Relaxed surfaces of ErGa6 (P4/nbm)

Miller indices refer to the conventional cell with roughly a = 5.8 Å, c = 7.5 Å. A slab's termination, or an adsorbate's site, needn't be the most stable one. Unless it was free, the lattice is the bulk crystal's, which may come from another functional.

A (201) slab (8 Er and 48 Ga atoms), relaxed in r2SCAN with the first 28 atoms held:
56
Lattice="5.9003 0 0 0 16.049 0 0 0 25.1042" pbc="T T F"
Ga 2.531 0.426 10.384
Ga 3.369 8.45 10.384
Ga 4.425 4.189 10.736
Ga 1.475 12.214 10.736
Ga 5.481 0.117 11.163
Ga 0.419 2.484 11.197
Er 1.475 5.313 11.18
Ga 0.419 8.142 11.163
Ga 5.481 10.509 11.197
Er 4.425 13.337 11.18
Ga 4.425 6.437 11.625
Ga 1.475 14.461 11.625
Ga 3.369 2.176 11.977
Ga 2.531 10.2 11.977
Ga 2.531 7.366 13.127
Ga 3.369 15.39 13.127
Ga 1.475 3.105 13.48
Ga 4.425 11.129 13.48
Ga 5.481 1.399 13.941
Er 4.425 4.228 13.924
Ga 5.481 7.057 13.907
Ga 0.419 9.424 13.941
Er 1.475 12.253 13.924
Ga 0.419 15.082 13.907
Ga 1.475 5.352 14.368
Ga 4.425 13.376 14.368
Ga 2.531 1.091 14.721
Ga 3.369 9.116 14.721
Ga 2.768 1.137 7.86
Ga 1.564 5.266 7.853
Ga 3.132 9.162 7.86
Ga 4.337 13.29 7.853
Ga 0.326 1.167 8.482
Ga 3.178 3.523 8.505
Ga 5.574 9.192 8.482
Ga 2.722 11.547 8.505
Ga 5.859 3.592 8.616
Er 4.441 6.37 8.558
Ga 0.041 11.617 8.616
Er 1.459 14.395 8.558
Ga 1.454 7.477 8.736
Ga 4.447 15.502 8.736
Ga 4.447 2.064 16.369
Ga 1.454 10.088 16.369
Er 1.459 3.171 16.546
Ga 0.041 5.949 16.488
Er 4.441 11.196 16.546
Ga 5.859 13.974 16.488
Ga 0.326 0.35 16.622
Ga 2.722 6.018 16.599
Ga 5.574 8.374 16.622
Ga 3.178 14.043 16.599
Ga 2.768 0.379 17.244
Ga 3.132 8.404 17.244
Ga 4.337 4.276 17.251
Ga 1.564 12.3 17.251

A (201) slab (8 Er and 48 Ga atoms), relaxed in r2SCAN with the first 28 atoms held:
56
Lattice="5.9003 0 0 0 16.049 0 0 0 27.4043" pbc="T T F"
Ga 2.531 0.426 11.534
Ga 3.369 8.45 11.534
Ga 4.425 4.189 11.886
Ga 1.475 12.214 11.886
Ga 5.481 0.117 12.313
Ga 0.419 2.484 12.347
Er 1.475 5.313 12.33
Ga 0.419 8.142 12.313
Ga 5.481 10.509 12.347
Er 4.425 13.337 12.33
Ga 4.425 6.437 12.775
Ga 1.475 14.461 12.775
Ga 3.369 2.176 13.127
Ga 2.531 10.2 13.127
Ga 2.531 7.366 14.277
Ga 3.369 15.39 14.277
Ga 1.475 3.105 14.63
Ga 4.425 11.129 14.63
Ga 5.481 1.399 15.091
Er 4.425 4.228 15.074
Ga 5.481 7.057 15.057
Ga 0.419 9.424 15.091
Er 1.475 12.253 15.074
Ga 0.419 15.082 15.057
Ga 1.475 5.352 15.518
Ga 4.425 13.376 15.518
Ga 2.531 1.091 15.871
Ga 3.369 9.116 15.871
Ga 3.408 3.619 8.308
Ga 2.817 1.147 8.76
Ga 1.614 5.249 9.165
Ga 4.687 13.172 9.184
Ga 0.368 1.152 9.47
Ga 5.677 3.589 9.515
Ga 0.637 11.446 9.477
Er 1.576 14.364 9.703
Er 4.475 6.312 9.771
Ga 5.338 9.264 9.794
Ga 4.473 15.507 9.847
Ga 1.488 7.534 9.99
Ga 3.214 11.393 10.116
Ga 2.374 3.064 10.651
Ga 3.527 6.478 16.753
Ga 2.686 14.197 17.288
Ga 4.413 2.007 17.414
Ga 0.563 0.277 17.61
Er 1.425 3.229 17.634
Ga 1.428 10.083 17.558
Er 4.324 11.226 17.701
Ga 0.223 5.952 17.889
Ga 5.532 8.389 17.934
Ga 5.263 14.145 17.927
Ga 4.286 4.292 18.239
Ga 1.214 12.419 18.22
Ga 3.083 8.394 18.644
Ga 2.492 5.923 19.097

A (100) slab (8 Er and 48 Ga atoms), relaxed in r2SCAN with the first 22 atoms held:
56
Lattice="5.9003 0 0 0 14.925 0 0 0 27.0807" pbc="T T F"
Ga 2.531 2.625 11.646
Ga 0.419 4.838 11.646
Ga 2.531 10.087 11.646
Ga 0.419 12.3 11.646
Ga 5.481 2.625 12.484
Ga 3.369 4.838 12.484
Ga 5.481 10.087 12.484
Ga 3.369 12.3 12.484
Er 4.425 0 13.54
Ga 1.475 1.208 13.54
Ga 1.475 6.254 13.54
Er 4.425 7.463 13.54
Ga 1.475 8.671 13.54
Ga 1.475 13.717 13.54
Ga 3.369 2.625 14.596
Ga 5.481 4.838 14.596
Ga 3.369 10.087 14.596
Ga 5.481 12.3 14.596
Ga 0.419 2.625 15.435
Ga 2.531 4.838 15.435
Ga 0.419 10.087 15.435
Ga 2.531 12.3 15.435
Ga 1.603 6.295 7.662
Ga 1.347 8.63 7.662
Er 4.425 7.463 7.929
Ga 3.263 4.746 8.62
Ga 5.587 10.179 8.62
Ga 5.844 4.944 8.838
Ga 3.007 9.981 8.838
Ga 2.767 2.328 8.998
Ga 0.183 12.597 8.998
Ga 0.337 2.636 9.581
Ga 2.613 12.289 9.581
Ga 4.446 1.202 10.519
Ga 4.404 13.723 10.519
Er 1.475 0 10.587
Ga 4.301 6.237 10.619
Ga 4.549 8.688 10.619
Er 1.475 7.463 10.67
Er 1.475 0 16.411
Ga 4.301 1.225 16.462
Er 1.475 7.463 16.494
Ga 4.549 13.7 16.462
Ga 4.446 6.261 16.562
Ga 4.404 8.664 16.562
Ga 0.337 4.826 17.5
Ga 2.613 10.099 17.5
Ga 2.767 5.134 18.083
Ga 0.183 9.791 18.083
Ga 5.844 2.518 18.243
Ga 3.007 12.407 18.243
Ga 3.263 2.717 18.461
Ga 5.587 12.208 18.461
Er 4.425 0 19.152
Ga 1.603 1.168 19.419
Ga 1.347 13.757 19.419

A (101) slab (12 Er and 72 Ga atoms), relaxed in r2SCAN with the first 34 atoms held:
84
Lattice="9.5133 0 0 0 11.8007 0 0 0 29.1652" pbc="T T F"
Ga 9.389 2.531 12.127
Ga 9.389 8.431 12.127
Er 3.109 4.425 12.268
Er 3.109 10.326 12.268
Ga 6.343 2.531 12.41
Ga 6.343 8.431 12.41
Ga 4.057 1.475 13.018
Ga 4.057 7.375 13.018
Ga 5.823 5.481 13.068
Ga 5.823 11.381 13.068
Ga 8.079 0.419 13.783
Ga 0.332 4.425 13.833
Ga 8.079 6.32 13.783
Ga 0.332 10.326 13.833
Ga 7.559 3.369 14.441
Ga 7.559 9.27 14.441
Er 1.279 1.475 14.583
Er 1.279 7.375 14.583
Ga 4.513 3.369 14.724
Ga 4.513 9.27 14.724
Ga 2.227 4.425 15.332
Ga 2.227 10.326 15.332
Ga 3.993 0.419 15.382
Ga 3.993 6.32 15.382
Ga 8.015 1.475 16.147
Ga 6.249 5.481 16.097
Ga 8.015 7.375 16.147
Ga 6.249 11.381 16.097
Ga 5.729 2.531 16.755
Ga 5.729 8.431 16.755
Er 8.963 4.425 16.897
Er 8.963 10.326 16.897
Ga 2.683 2.531 17.039
Ga 2.683 8.431 17.039
Er 6.819 10.333 7.964
Ga 7.365 1.464 8.07
Ga 7.372 7.407 8.097
Ga 9.449 9.038 8.226
Ga 9.391 3.083 8.281
Ga 9.326 5.698 8.425
Ga 9.427 11.679 8.416
Ga 4.049 10.274 8.867
Ga 4.033 4.381 9.001
Ga 2.162 2.794 9.248
Ga 2.156 5.957 9.31
Ga 2.146 8.695 9.264
Ga 2.182 0.04 9.374
Er 4.899 1.474 9.954
Er 4.875 7.392 9.957
Ga 7.75 2.896 10.264
Ga 7.818 8.891 10.308
Ga 7.662 0.181 10.504
Ga 7.625 6.164 10.478
Ga 5.776 4.473 10.665
Ga 5.694 10.345 10.734
Ga 0.375 5.52 11.42
Ga 2.166 1.568 11.517
Ga 2.155 7.445 11.517
Ga 0.388 11.437 11.473
Ga 0.404 1.544 17.648
Ga 0.393 7.468 17.648
Ga 2.171 5.536 17.692
Ga 2.184 11.421 17.745
Ga 6.378 4.445 18.431
Ga 6.296 10.373 18.5
Ga 4.447 0.263 18.687
Ga 4.41 6.081 18.661
Ga 4.254 2.99 18.857
Ga 4.322 8.796 18.902
Er 7.197 1.492 19.208
Er 7.173 7.374 19.211
Ga 0.377 5.941 19.791
Ga 0.403 0.057 19.856
Ga 0.413 2.795 19.901
Ga 0.397 8.694 19.917
Ga 8.039 10.281 20.164
Ga 8.023 4.374 20.298
Ga 2.645 5.779 20.749
Ga 2.746 11.598 20.74
Ga 2.623 3.138 20.939
Ga 2.681 8.983 20.884
Ga 4.701 1.507 21.069
Ga 4.707 7.365 21.096
Er 5.253 4.433 21.201

A (211) slab (10 Er and 60 Ga atoms), relaxed in r2SCAN:
70
Lattice="9.5133 0 0 -2.1943 10.9773 0 0 0 27.2806" pbc="T T F"
Ga 6.22 3.834 7.499
Ga 5.634 9.091 7.678
Ga 6.003 6.363 7.911
Ga 4.08 2.397 8.223
Ga 1.368 6.119 8.171
Er 6.783 1.05 8.252
Ga 1.852 3.588 8.557
Ga -1.326 7.554 8.689
Ga 1.644 10.892 8.812
Ga 3.677 7.005 8.861
Ga 0.166 1.627 9.069
Ga -0.97 10.152 9.116
Er 8.566 4.547 9.352
Ga 3.554 9.48 9.462
Ga 5.876 3.238 10.078
Ga 2.391 1.284 10.504
Ga 5.344 5.682 10.517
Er 0.943 8.164 10.6
Ga 5.65 10.42 10.633
Ga 2.128 5.351 10.657
Ga 7.765 1.98 10.978
Ga 7.712 6.758 11.177
Ga 3.712 3.533 11.381
Ga 0.54 3.071 11.532
Ga 7.539 9.208 11.632
Er 5.036 0.699 11.763
Ga 3.796 8.583 11.83
Ga -0.058 5.455 12.243
Ga 0.094 10.451 12.442
Ga 5.652 7.196 12.658
Er 6.72 4.226 13.037
Ga 2.103 6.627 13.021
Ga 1.606 1.804 13.339
Ga 7.96 1.372 13.374
Ga 1.83 9.111 13.478
Ga 4.024 2.843 13.803
Ga 4.248 10.15 13.942
Ga -2.106 10.582 13.907
Er -0.866 7.728 14.243
Ga 3.75 5.327 14.26
Ga 0.202 4.758 14.622
Ga 5.76 1.503 14.839
Ga 5.912 6.499 15.038
Er 3.012 0.278 15.518
Ga 2.058 3.371 15.45
Ga 7.828 2.746 15.648
Ga 5.314 8.883 15.748
Ga 2.142 8.421 15.9
Ga 7.655 5.196 16.104
Ga -1.911 9.974 16.302
Ga 0.204 1.535 16.647
Ga 3.726 6.603 16.624
Er 4.91 3.791 16.68
Ga 0.51 6.272 16.763
Ga 3.462 10.67 16.776
Ga -0.022 8.716 17.203
Ga 2.3 2.474 17.818
Er 6.801 7.407 17.929
Ga 6.823 1.802 18.164
Ga 5.688 10.327 18.211
Ga 2.177 4.949 18.419
Ga 4.21 1.062 18.469
Ga 7.18 4.401 18.592
Ga 4.002 8.366 18.724
Er -0.929 10.905 19.029
Ga 4.486 5.836 19.11
Ga 1.774 9.557 19.058
Ga -0.15 5.591 19.37
Ga 0.22 2.864 19.603
Ga -0.366 8.12 19.781

A (110) slab (6 Er and 36 Ga atoms), relaxed in r2SCAN with the first 14 atoms held:
42
Lattice="7.4625 0 0 0 8.3443 0 0 0 26.3033" pbc="T T F"
Ga 4.838 2.086 11.812
Ga 2.625 6.258 11.812
Ga 1.208 0 12.405
Ga 6.254 0 12.405
Ga 1.208 4.172 12.405
Ga 6.254 4.172 12.405
Ga 2.625 2.086 12.998
Ga 4.838 6.258 12.998
Ga 4.838 0.593 14.491
Er 0 2.086 14.491
Ga 4.838 3.579 14.491
Ga 2.625 4.765 14.491
Er 0 6.258 14.491
Ga 2.625 7.751 14.491
Ga 6.265 0.005 8.042
Ga 1.197 4.177 8.042
Ga 6.265 4.167 8.042
Ga 1.197 8.34 8.042
Ga 2.509 2.086 8.078
Ga 4.953 6.258 8.078
Ga 4.936 2.086 8.326
Ga 2.526 6.258 8.326
Ga 2.505 0.147 10.228
Er 7.457 2.086 10.236
Ga 2.505 4.025 10.228
Ga 4.958 4.319 10.228
Er 0.005 6.258 10.236
Ga 4.958 8.198 10.228
Ga 2.526 2.086 16.268
Ga 4.936 6.258 16.268
Ga 6.235 0.099 16.541
Ga 6.235 4.073 16.541
Ga 1.227 4.271 16.541
Ga 1.227 8.246 16.541
Ga 4.567 2.086 17.667
Ga 2.895 6.258 17.667
Er 0.034 2.086 18.428
Er 7.429 6.258 18.428
Ga 2.402 0.262 18.903
Ga 2.402 3.91 18.903
Ga 5.061 4.435 18.903
Ga 5.061 8.082 18.903

A (212) slab (10 Er and 60 Ga atoms), relaxed in r2SCAN with the first 22 atoms held:
70
Lattice="9.5133 0 0 -3.6595 12.6759 0 0 0 25.734" pbc="T T F"
Ga 2.683 12.548 10.998
Ga 6.249 9.458 11.198
Er 1.279 5.176 11.251
Ga 0.332 2.156 11.631
Ga 0.397 11.787 11.949
Er -0.55 8.767 12.328
Ga 3.993 4.485 12.381
Ga 7.559 1.394 12.582
Ga -1.498 5.747 12.708
Ga 2.163 10.042 12.687
Ga 4.513 1.498 12.846
Ga 5.729 6.952 12.888
Ga 2.227 2.703 13.026
Ga 4.42 11.084 13.047
Ga 2.683 7.055 13.152
Ga 6.249 3.965 13.353
Er -2.38 12.359 13.406
Ga 6.185 9.339 13.785
Ga 0.397 6.294 14.103
Er -0.55 3.274 14.483
Ga 0.334 11.668 14.535
Ga 3.9 8.577 14.736
Ga 3.682 9.927 7.41
Ga 1.426 5.026 7.94
Ga 5.809 8.58 8.1
Ga -1.218 4.962 8.213
Er 3.226 7.218 8.198
Ga 7.605 2.237 8.48
Ga 0.675 0.385 8.583
Ga 5.483 0.849 8.553
Ga 4.131 12.102 8.632
Ga 5.848 6.04 8.77
Ga -1.459 9.145 9
Ga 0.496 2.948 9.12
Ga 0.404 7.417 9.132
Er 1.338 10.548 9.23
Ga 3.785 4.493 9.466
Ga 4.091 9.554 10.018
Er 3.057 1.533 10.226
Ga 5.68 2.798 10.389
Ga -1.806 6.739 10.381
Ga -1.491 11.308 10.353
Ga 4.269 6.744 10.906
Ga 2.069 8.174 10.893
Ga 5.573 12.235 10.931
Ga 7.935 3.815 10.959
Ga 8.173 0.276 14.841
Ga 5.973 1.706 14.828
Ga 2.307 4.635 14.775
Ga 1.01 8.891 14.803
Ga 4.562 5.652 15.345
Ga 2.535 1.711 15.353
Ga -1.439 9.818 15.381
Er 7.185 6.917 15.508
Ga 2.492 11.571 15.716
Ga 6.457 3.957 16.268
Er 5.245 10.577 16.504
Ga 0.325 1.033 16.602
Ga 0.233 5.502 16.614
Ga -1.471 11.981 16.734
Ga 4.395 2.41 16.964
Ga 2.452 9.024 17.102
Ga 4.759 7.601 17.181
Ga 0.054 8.065 17.151
Ga 2.638 6.213 17.254
Er 7.016 1.232 17.536
Ga 1.947 3.487 17.521
Ga 0.774 12.546 17.634
Ga -0.697 3.424 17.794
Ga 2.901 11.198 18.324
